Relaxed structures: Im-3m Li(110) on R-3 Pd20Te7(11-20)

9 cells of Li(110) on 1 of Pd20Te7(11-20), with [3-3-1] along [1-10-1]; the film is strained by +3.3% and −2.6% in the plane and +0.6% along its normal. The learned potential PET-MAD placed the film on the substrate, for up to three pairs of terminations. DFT then relaxed up to 6 Å on each side of the interface, with the rest of the substrate held and the rest of the film rigid, and the same atoms of each slab alone.

The interface (45 Li, 40 Pd and 14 Te atoms), relaxed in r2SCAN+rVV10:
99
Lattice="7.8188 0 0 -2.4112 9.8793 0 0 0 34.56" pbc="T T F"
Te 5.49 1.684 6.512
Pd 1.626 9.336 6.654
Pd -0.935 4.033 6.753
Te -1.067 9.033 7.232
Pd 5.165 6.435 7.462
Pd 0.083 6.619 7.486
Pd 2.405 1.54 7.689
Pd 4.318 3.719 7.839
Pd 4.167 9.136 7.78
Te 2.654 6.909 7.904
Pd 1.471 4.257 8.219
Pd -0.253 1.819 8.301
Pd 4.792 1.136 9.019
Te -1.17 4.934 9.129
Pd 0.891 8.761 9.149
Pd -1.752 7.901 9.663
Te 2.86 2.949 9.972
Pd 3.959 5.57 9.965
Pd 1.14 6.125 10.33
Pd 1.564 0.723 10.37
Pd 3.312 8.273 10.417
Te 6.73 0.868 10.66
Pd 0.296 3.32 10.829
Pd 5.286 3.235 10.974
Te 0.172 8.221 11.568
Pd 4.133 0.46 11.757
Pd -1.324 5.799 11.767
Pd 5.526 9.02 12.228
Pd 2.51 4.304 12.3
Te 3.979 6.516 12.417
Pd 1.242 1.659 13.125
Pd 6.262 1.629 13.235
Pd 1.058 6.53 13.354
Te -0.048 4.045 13.494
Pd 5.084 4.241 13.608
Pd 3.132 8.696 13.66
Te 3.724 1.992 14.033
Pd 0.226 9.23 14.02
Pd 5.946 7.115 14.228
Te 5.353 9.805 14.893
Pd 3.27 5.926 15.022
Pd 1.978 3.537 15.166
Pd -0.562 2.509 15.82
Pd 0.144 5.55 15.841
Te 1.68 7.841 15.815
Pd 4.959 0.59 15.865
Pd 2.121 0.962 16.325
Pd 4.624 3.394 16.291
Te 5.398 5.88 16.556
Pd -0.803 8.128 16.67
Pd 4.668 9.467 17.47
Pd 2.031 4.572 17.721
Li -0.799 4.326 17.941
Pd 3.268 7.061 17.909
Li 5.846 1.769 17.989
Li 1.596 9.382 17.964
Li 3.344 2.261 18.212
Te 0.71 2.278 18.349
Li 0.726 6.697 18.285
Li 4.332 4.725 18.675
Li -0.871 9.663 18.723
Li 5.694 7.319 18.793
Li 3.548 8.948 19.617
Li 1.231 4.443 20.243
Li 3.231 6.478 20.587
Li 6.768 2.232 20.652
Li 0.584 7.848 20.836
Li 1.765 1.547 20.896
Li 4.326 0.509 21.044
Li 6.278 5.596 21.035
Li 4.053 3.445 21.061
Li -2.168 8.936 21.219
Li 7.343 0.745 23.402
Li 4.468 1.843 23.402
Li 1.594 2.941 23.402
Li 6.539 4.038 23.402
Li 3.665 5.136 23.402
Li 0.791 6.234 23.402
Li 5.735 7.331 23.402
Li 2.861 8.429 23.402
Li -0.013 9.527 23.402
Li 4.872 0.198 25.838
Li 1.998 1.296 25.838
Li 6.942 2.394 25.838
Li 4.068 3.491 25.838
Li 1.194 4.589 25.838
Li 6.138 5.687 25.838
Li 3.264 6.785 25.838
Li 0.39 7.882 25.838
Li 5.335 8.98 25.838
Li 7.342 0.746 28.221
Li 4.468 1.844 28.221
Li 1.594 2.942 28.221
Li 6.538 4.04 28.221
Li 3.664 5.137 28.221
Li 0.79 6.235 28.221
Li 5.735 7.333 28.221
Li 2.861 8.43 28.221
Li -0.013 9.528 28.221

The slab of R-3 Pd20Te7(11-20) alone (40 Pd and 14 Te atoms), relaxed in r2SCAN+rVV10:
54
Lattice="7.8188 0 0 -2.4112 9.8793 0 0 0 24" pbc="T T F"
Te 5.49 1.684 6.51
Pd 1.626 9.336 6.652
Pd -0.935 4.033 6.751
Te -1.067 9.033 7.23
Pd 5.165 6.435 7.46
Pd 0.083 6.619 7.484
Pd 2.405 1.54 7.687
Pd 4.318 3.719 7.837
Pd 4.167 9.136 7.778
Te 2.654 6.909 7.903
Pd 1.471 4.257 8.217
Pd -0.253 1.819 8.299
Pd 4.792 1.136 9.017
Te -1.17 4.934 9.127
Pd 0.891 8.761 9.148
Pd -1.752 7.901 9.661
Te 2.86 2.949 9.97
Pd 3.959 5.57 9.963
Pd 1.14 6.125 10.328
Pd 1.564 0.723 10.368
Pd 3.312 8.273 10.415
Te 6.73 0.868 10.658
Pd 0.296 3.32 10.827
Pd 5.286 3.235 10.972
Te 0.172 8.221 11.566
Pd 4.133 0.46 11.756
Pd -1.324 5.799 11.766
Pd 5.526 9.02 12.226
Pd 2.519 4.442 12.256
Te 4.049 6.615 12.381
Pd 1.282 1.702 13.065
Pd 6.28 1.625 13.199
Te -0.112 4.072 13.37
Pd 0.889 6.536 13.588
Pd 5.074 4.237 13.655
Pd 3.064 8.724 13.663
Te 3.737 2.016 14.036
Pd 0.245 9.243 14.028
Pd 5.987 7.052 14.321
Pd 3.367 6.104 14.79
Te 5.347 9.84 14.917
Pd 1.869 3.852 14.974
Pd 6.933 2.984 15.68
Pd 5.059 0.642 15.793
Pd 2.212 1.21 16.131
Te 1.533 7.853 16.067
Pd -0.033 5.619 16.233
Pd 4.257 3.401 16.304
Pd 4.099 8.175 16.578
Pd -0.946 8.367 16.586
Te 5.241 5.787 16.804
Pd 7.527 0.847 17.299
Pd 2.573 5.538 17.275
Te 1.155 3.259 17.454

The strained slab of Im-3m Li(110) alone (45 Li atoms), relaxed in r2SCAN+rVV10:
45
Lattice="7.8188 0 0 -2.4112 9.8793 0 0 0 23.04" pbc="T T F"
Li 0.247 0.946 6.715
Li 5.19 2.046 6.722
Li 2.316 3.144 6.72
Li -0.554 4.236 6.714
Li 4.389 5.336 6.714
Li 1.515 6.437 6.72
Li -1.364 7.534 6.719
Li 3.574 8.639 6.691
Li 0.705 9.727 6.736
Li 5.266 0.291 9.095
Li 2.386 1.403 9.106
Li -0.492 2.49 9.099
Li 4.445 3.595 9.103
Li 1.581 4.693 9.101
Li -1.295 5.78 9.103
Li 3.656 6.89 9.093
Li 0.77 7.979 9.107
Li -2.09 9.085 9.102
Li 7.312 0.735 11.53
Li 4.438 1.832 11.53
Li 1.564 2.93 11.53
Li 6.508 4.028 11.53
Li 3.634 5.125 11.53
Li 0.76 6.223 11.53
Li 5.705 7.321 11.53
Li 2.831 8.418 11.53
Li -0.044 9.516 11.53
Li 4.841 0.188 13.966
Li 1.967 1.285 13.966
Li 6.912 2.383 13.966
Li 4.037 3.481 13.966
Li 1.163 4.578 13.966
Li 6.108 5.676 13.966
Li 3.234 6.774 13.966
Li 0.36 7.872 13.966
Li 5.304 8.969 13.966
Li 7.312 0.736 16.349
Li 4.438 1.833 16.349
Li 1.563 2.931 16.349
Li 6.508 4.029 16.349
Li 3.634 5.127 16.349
Li 0.76 6.224 16.349
Li 5.704 7.322 16.349
Li 2.83 8.42 16.349
Li -0.044 9.517 16.349

The interface (45 Li, 40 Pd and 14 Te atoms), relaxed in r2SCAN+rVV10:
99
Lattice="7.8188 0 0 -2.4112 9.8793 0 0 0 34.56" pbc="T T F"
Te -0.136 4.087 6.527
Pd 6.239 1.533 6.737
Pd 1.099 1.626 6.95
Pd 1.11 6.403 6.988
Pd 2.878 8.741 7.07
Te 3.704 1.841 7.156
Pd 5.15 4.129 7.327
Pd 0.204 9.137 7.443
Pd -1.538 6.748 7.493
Te 5.364 9.26 7.656
Pd 2.196 3.949 8.044
Pd 3.577 6.273 8.117
Pd -0.512 2.896 8.916
Pd 5.205 0.745 9.182
Te 1.633 7.822 9.232
Pd 2.372 1.218 9.501
Pd 0.309 5.61 9.566
Te 5.436 5.771 9.811
Pd 4.291 3.379 9.851
Pd -0.95 8.36 9.998
Pd 4.128 8.333 10.056
Te 1.405 3.287 10.697
Pd -0.096 0.891 10.9
Pd 2.831 5.53 10.912
Pd 6.732 4.08 11.394
Pd 1.275 9.419 11.403
Te 5.236 1.658 11.593
Pd -0.008 6.645 12.269
Pd 5 6.605 12.299
Te -1.292 9.087 12.494
Pd 2.215 1.661 12.614
Pd 3.827 9.19 12.806
Pd 4.286 3.834 12.858
Pd 1.424 4.345 13.186
Te 2.494 6.956 13.21
Pd 7.225 2.233 13.458
Te 6.533 4.934 14.049
Pd 4.667 1.246 14.112
Pd 0.786 8.791 14.128
Pd 5.857 7.752 14.667
Pd 3.872 5.605 15.028
Pd 1.224 0.696 15.095
Te 2.742 2.937 15.083
Pd 0.94 6.192 15.382
Pd 3.206 8.322 15.562
Pd 0.242 3.453 15.854
Te 6.566 0.892 16.062
Pd 5.187 3.175 16.275
Pd 3.8 0.586 16.624
Te -0.279 8.43 16.637
Pd 6.308 5.735 16.662
Pd 2.515 4.518 17.276
Li 1.211 1.689 17.465
Te 3.991 6.711 17.655
Li 1.264 6.649 17.971
Li 0.045 4.265 18.219
Li 3.015 9.171 18.188
Li 3.54 2.464 18.305
Li 6.174 1.906 18.505
Li 5.108 4.525 18.542
Li -1.38 7.289 18.8
Li 0.26 9.655 18.932
Pd -2.349 9.767 18.899
Li 2.49 4.6 20.089
Li 0.65 2.038 20.451
Li 4.359 7.086 20.543
Li 6.276 0.224 20.873
Li 3.549 1.379 21.038
Li -0.34 5.67 20.95
Li 1.54 7.964 20.999
Li 5.607 3.467 21.09
Li -1.284 9.043 21.114
Li 1.02 0.814 23.401
Li 5.965 1.911 23.401
Li 3.091 3.009 23.401
Li 0.216 4.107 23.401
Li 5.161 5.205 23.401
Li 2.287 6.302 23.401
Li -0.587 7.4 23.401
Li 4.357 8.498 23.401
Li 1.483 9.595 23.401
Li 6.368 0.267 25.838
Li 3.494 1.364 25.838
Li 0.62 2.462 25.838
Li 5.564 3.56 25.838
Li 2.69 4.657 25.838
Li -0.184 5.755 25.838
Li 4.76 6.853 25.838
Li 1.886 7.951 25.838
Li -0.988 9.048 25.838
Li 1.02 0.815 28.221
Li 5.964 1.913 28.221
Li 3.09 3.01 28.221
Li 0.216 4.108 28.221
Li 5.161 5.206 28.221
Li 2.286 6.303 28.221
Li -0.588 7.401 28.221
Li 4.357 8.499 28.221
Li 1.483 9.597 28.221

The slab of R-3 Pd20Te7(11-20) alone (40 Pd and 14 Te atoms), relaxed in r2SCAN+rVV10:
54
Lattice="7.8188 0 0 -2.4112 9.8793 0 0 0 25.6" pbc="T T F"
Te -0.136 4.087 7.288
Pd 6.239 1.533 7.497
Pd 1.099 1.626 7.711
Pd 1.11 6.403 7.749
Pd 2.878 8.741 7.83
Te 3.704 1.841 7.916
Pd 5.15 4.129 8.087
Pd 0.204 9.137 8.204
Pd -1.538 6.748 8.253
Te 5.364 9.26 8.416
Pd 2.196 3.949 8.805
Pd 3.577 6.273 8.878
Pd -0.512 2.896 9.677
Pd 5.205 0.745 9.943
Te 1.633 7.822 9.993
Pd 2.372 1.218 10.261
Pd 0.309 5.61 10.327
Pd 4.291 3.379 10.611
Te 5.436 5.771 10.572
Pd 4.128 8.333 10.817
Pd -0.95 8.36 10.759
Te 1.405 3.287 11.457
Pd -0.096 0.891 11.661
Pd 2.831 5.53 11.673
Pd 6.732 4.08 12.154
Pd 1.275 9.419 12.164
Te 5.236 1.658 12.353
Pd 4.988 6.555 13.041
Pd -0.01 6.668 12.974
Te -1.31 9.09 13.236
Pd 2.165 1.619 13.467
Pd 3.847 9.164 13.549
Pd 4.203 3.818 13.661
Pd 1.362 4.306 13.917
Te 2.444 6.999 13.917
Pd 7.244 2.132 14.209
Pd 4.699 1.201 14.823
Te 6.509 4.941 14.865
Pd 0.716 8.864 14.907
Pd -1.879 7.763 15.345
Pd 3.914 5.841 15.687
Te 2.633 2.815 15.894
Pd 0.802 6.196 15.996
Pd 1.149 0.673 16.121
Pd 3.116 8.475 16.325
Pd 0.113 3.437 16.577
Pd 5.102 3.424 16.625
Te 6.462 1.119 16.925
Pd 3.782 0.713 17.274
Pd 6.215 5.95 17.448
Te 0.069 8.312 17.457
Pd 2.327 4.67 17.648
Pd 5.347 8.752 17.846
Te 3.848 6.64 18.265

The interface (45 Li, 40 Pd and 14 Te atoms), relaxed in r2SCAN+rVV10:
99
Lattice="7.8188 0 0 -2.4112 9.8793 0 0 0 35.84" pbc="T T F"
Te 1.383 3.318 6.856
Pd -0.074 1.157 7.313
Pd 3.034 5.218 7.53
Te 5.188 1.668 7.603
Pd 6.842 3.92 7.782
Pd 1.655 9.185 7.842
Te -1.085 8.837 8.202
Pd 0.271 6.449 8.43
Pd 5.268 6.494 8.598
Pd 2.313 1.481 8.714
Pd 4.259 9.234 9.12
Pd 4.472 3.679 9.208
Te 2.725 7.095 9.238
Pd 1.426 4.114 9.488
Pd -0.429 2.032 9.818
Pd 4.664 1.041 10.199
Te -1.159 4.958 10.285
Pd 0.652 8.72 10.265
Pd -1.824 7.754 10.981
Pd 4 5.608 11.193
Te 2.866 2.91 11.278
Pd 1.159 6.124 11.476
Pd 1.532 0.725 11.591
Pd 3.183 8.274 11.665
Te 6.654 0.815 11.908
Pd 5.305 3.261 12.146
Pd 0.317 3.396 12.116
Te 0.172 8.221 12.802
Pd 4.034 0.551 12.941
Pd -1.277 5.812 12.949
Pd 2.489 4.455 13.503
Te 4.059 6.589 13.634
Pd 5.5 9.014 13.564
Pd 1.24 1.698 14.296
Pd 6.208 1.595 14.398
Te -0.107 4.068 14.674
Pd 5.055 4.229 14.739
Pd 0.923 6.516 14.718
Pd 2.989 8.677 14.847
Pd 0.165 9.234 15.229
Te 3.695 2.031 15.274
Pd 5.958 6.952 15.547
Pd 3.332 5.942 16.125
Te 7.707 0.139 16.197
Pd 1.909 3.686 16.35
Pd 7.136 2.626 16.985
Pd 4.902 0.581 17.098
Te 1.48 7.756 17.073
Pd 2.093 1.124 17.414
Pd 4.511 3.479 17.411
Pd 0.046 5.386 17.353
Pd 4.037 8.208 17.691
Pd -0.985 8.319 17.838
Te 5.365 5.881 18.087
Li 2.655 5.414 18.626
Li 1.225 3.108 18.789
Li 6.939 0.805 18.894
Li 4.003 1.952 19.254
Li 6.46 3.724 19.252
Li 2.125 9.004 19.417
Li 0.017 6.617 19.569
Li 1.82 0.111 19.698
Li 5.119 7.922 19.894
Li 3.06 3.67 21.631
Li 5.239 5.688 21.615
Li 0.31 4.761 21.842
Li 2.338 7.041 21.829
Li 0.932 1.651 21.874
Li 5.907 2.519 21.901
Li 3.788 0.476 22.017
Li -0.604 8.147 22.02
Li 4.24 9.414 21.997
Li 6.271 0.983 24.372
Li 3.397 2.08 24.372
Li 0.523 3.178 24.372
Li 5.468 4.276 24.372
Li 2.593 5.374 24.372
Li -0.281 6.471 24.372
Li 4.664 7.569 24.372
Li 1.79 8.667 24.372
Li -1.085 9.764 24.372
Li 3.8 0.436 26.808
Li 0.926 1.534 26.808
Li 5.871 2.631 26.808
Li 2.997 3.729 26.808
Li 0.122 4.827 26.808
Li 5.067 5.924 26.808
Li 2.193 7.022 26.808
Li -0.681 8.12 26.808
Li 4.263 9.217 26.808
Li 6.271 0.984 29.191
Li 3.397 2.082 29.191
Li 0.522 3.179 29.191
Li 5.467 4.277 29.191
Li 2.593 5.375 29.191
Li -0.281 6.472 29.191
Li 4.663 7.57 29.191
Li 1.789 8.668 29.191
Li -1.085 9.766 29.191

The slab of R-3 Pd20Te7(11-20) alone (40 Pd and 14 Te atoms), relaxed in r2SCAN+rVV10:
54
Lattice="7.8188 0 0 -2.4112 9.8793 0 0 0 25.6" pbc="T T F"
Te 1.383 3.318 7.296
Pd -0.074 1.157 7.752
Te 5.188 1.668 8.042
Pd 3.034 5.218 7.969
Pd 6.842 3.92 8.221
Pd 1.655 9.185 8.281
Te -1.085 8.837 8.641
Pd 0.271 6.449 8.869
Pd 5.268 6.494 9.038
Pd 2.313 1.481 9.154
Pd 4.472 3.679 9.648
Pd 4.259 9.234 9.559
Te 2.725 7.095 9.677
Pd 1.426 4.114 9.927
Pd -0.429 2.032 10.257
Pd 4.664 1.041 10.638
Te -1.159 4.958 10.724
Pd 0.652 8.72 10.705
Pd -1.824 7.754 11.42
Pd 4 5.608 11.632
Te 2.866 2.91 11.718
Pd 1.159 6.124 11.916
Pd 1.532 0.725 12.03
Pd 3.183 8.274 12.105
Te 6.654 0.815 12.348
Pd 5.305 3.261 12.586
Pd 0.317 3.396 12.556
Te 0.172 8.221 13.241
Pd 4.023 0.558 13.338
Pd -1.278 5.81 13.334
Pd 2.512 4.438 13.937
Pd 5.494 8.978 13.967
Te 4.059 6.572 14.127
Pd 1.145 1.581 14.802
Pd 6.228 1.573 14.809
Te -0.073 4.142 15.078
Pd 1.006 6.566 15.091
Pd 5.088 4.239 15.198
Pd 2.955 8.685 15.163
Te 3.706 2.041 15.643
Pd 0.183 9.244 15.636
Pd 6.012 6.91 15.89
Pd 1.852 3.606 16.706
Pd 3.255 5.887 16.677
Te 0.104 0.546 17.134
Pd 5.186 0.679 17.35
Pd 6.99 2.972 17.3
Te 1.68 7.945 17.546
Pd 0.153 5.645 17.591
Pd 4.296 8.218 17.699
Pd 2.514 1.156 17.843
Pd 4.404 3.467 17.808
Pd -0.82 8.295 18.076
Te 5.445 5.871 18.351
